Crystal record: CdTiSO6 (P-31c)

CdTiSO6 was derived from CdTiTeO6 (P312; itself a constructed crystal) by rearranging the Ti and Te atoms into a pattern of space group P-31c, then replacing Te by S.

Method
r2SCAN: meta-GGA DFT (VASP), gave the structure
HSE06: hybrid DFT (VASP), at the r2SCAN geometry
PBEsol: plane-wave DFT (VASP), relaxed for itself

Computing times, on virtual CPUs of a shared AMD EPYC server
Method | k-points | One run
r2SCAN (VASP) | 5×5×2 | not given
r2SCAN (GPAW) | 5×5×2 | 31 min on 8 CPUs
PBEsol (VASP) | 5×5×2 | not given
OFR2 (VASP) | 5×5×2 | not given
mBJ (VASP) | 5×5×2 | not given
HSE06 (VASP) | 3×3×1 | not given
DD-RSH-CAM (VASP) | 3×3×1 | not given
PBEsol+DMFT (w2dynamics) | 8×8×4 | not given
One run is the wall time to compute the 18-atom cell from scratch, at fixed geometry with those k-points, plus any analysis of its bands, orbitals and charges, which differs between methods. One run of DD-RSH-CAM (VASP) leaves out the run for its permittivity. DMFT's k-points and times are for primitive cells, which can have fewer atoms, and one run covers its bands and all the iterations of its loop.

The formation energy's elemental references include the S8 molecule.

Properties
Property | Method and value
Band gap (eV) | r2SCAN gives 2.43, HSE06 gives 3.71, PBEsol gives 1.95
Formation energy (eV/atom) | r2SCAN gives −1.820, PBEsol gives −1.741
Volume per atom (Å³) | r2SCAN gives 10.80, PBEsol gives 10.74
Bulk modulus (GPa) | PBEsol gives 144

In r2SCAN the gap is indirect; the valence edge is mainly O p; the conduction edge is mainly Ti d. The hybrid DD-RSH-CAM in the program VASP disagrees on the band gap, giving 5.12 eV. Dynamical mean-field theory (PBEsol+DMFT in w2dynamics; U = 4.6 eV and J = 0.57 eV on Ti d; a static U of 8 eV on O p and 3 eV on S p) describes the paramagnet at 600 K. Such results depend on U and J, and a gap is typically 0.6 eV off. The paramagnet is an insulator, whose states are 2% Ti d just below the gap and 82% just above. It has a gap of about 3.4 eV and no large unscreened d moment.

Stability
At 0 K, PBEsol finds no imaginary vibration at the zone centre.

Structure
The crystal is trigonal (P-31c). Its primitive cell in POSCAR format:
CdTiSO6
1.0
4.8835 0 0
-2.4417 4.2292 0
0 0 9.416
O Ti S Cd
12 2 2 2
Direct
0.4003 0.0461 0.1482
0.3577 0.9609 0.6482
0.9592 0.3595 0.1482
0.0443 0.4021 0.6482
0.6457 0.6049 0.1482
0.6031 0.6475 0.6482
0.9592 0.6049 0.3518
0.0443 0.6475 0.8518
0.6457 0.0461 0.3518
0.6031 0.9609 0.8518
0.4003 0.3595 0.3518
0.3577 0.4021 0.8518
0.3351 0.6701 0.25
0.6684 0.3368 0.75
0.3351 0.6701 0.75
0.6684 0.3368 0.25
0.0017 0.0035 0
0.0017 0.0035 0.5